Relaxed crystal structures

Zr9Re4O3 (P63/mmc), relaxed in r2SCAN:
{"group": "P6_3/mmc", "cell": {"a": 8.509, "c": 8.597}, "sites": [["Zr", "6h", 0.4529, 0.9058, 0.25], ["Zr", "12k", 0.2022, 0.4044, 0.5606], ["Re", "2a", 0, 0, 0], ["Re", "6h", 0.1071, 0.2142, 0.25], ["O", "6g", 0.5, 0, 0]]}

Zr3ON (R-3), relaxed in r2SCAN:
{"group": "R-3", "cell": {"a": 5.642, "c": 15.699}, "sites": [["Zr", "18f", 0.0034, 0.3406, 0.4183], ["O", "6c", 0, 0, 0.3386], ["N", "6c", 0, 0, 0.1629]]}

Hf2Zr2O (P4/mmm), relaxed in r2SCAN:
{"group": "P4/mmm", "cell": {"a": 4.562, "c": 4.44}, "sites": [["Hf", "1a", 0, 0, 0], ["Hf", "1c", 0.5, 0.5, 0], ["Zr", "2e", 0, 0.5, 0.5], ["O", "1b", 0, 0, 0.5]]}

Hf2Zr2O (P-3m1), relaxed in r2SCAN:
{"group": "P-3m1", "cell": {"a": 3.237, "c": 10.304}, "sites": [["O", "1a", 0, 0, 0], ["Zr", "2d", "1/3", "2/3", 0.1334], ["Hf", "2d", "1/3", "2/3", 0.6238]]}

Hf2Zr2O (P-3), relaxed in r2SCAN:
{"group": "P-3", "cell": {"a": 5.605, "c": 10.28}, "sites": [["O", "1a", 0, 0, 0], ["O", "2d", "1/3", "2/3", 0.2562], ["Zr", "6g", 0.3263, -0.0079, 0.1257], ["Hf", "6g", 0.6642, -0.002, 0.38]]}

Zr5Pb3O (P63/mcm), relaxed in r2SCAN:
{"group": "P6_3/mcm", "cell": {"a": 8.554, "c": 5.826}, "sites": [["Zr", "4d", "1/3", "2/3", 0], ["Zr", "6g", 0.2262, 0, 0.25], ["Pb", "6g", 0.5989, 0, 0.25], ["O", "2b", 0, 0, 0]]}

Zr5Pb3O (P63/mcm), relaxed in PBEsol:
{"group": "P6_3/mcm", "cell": {"a": 8.483, "c": 5.769}, "sites": [["Zr", "4d", "1/3", "2/3", 0], ["Zr", "6g", 0.2238, 0, 0.25], ["Pb", "6g", 0.5981, 0, 0.25], ["O", "2b", 0, 0, 0]]}
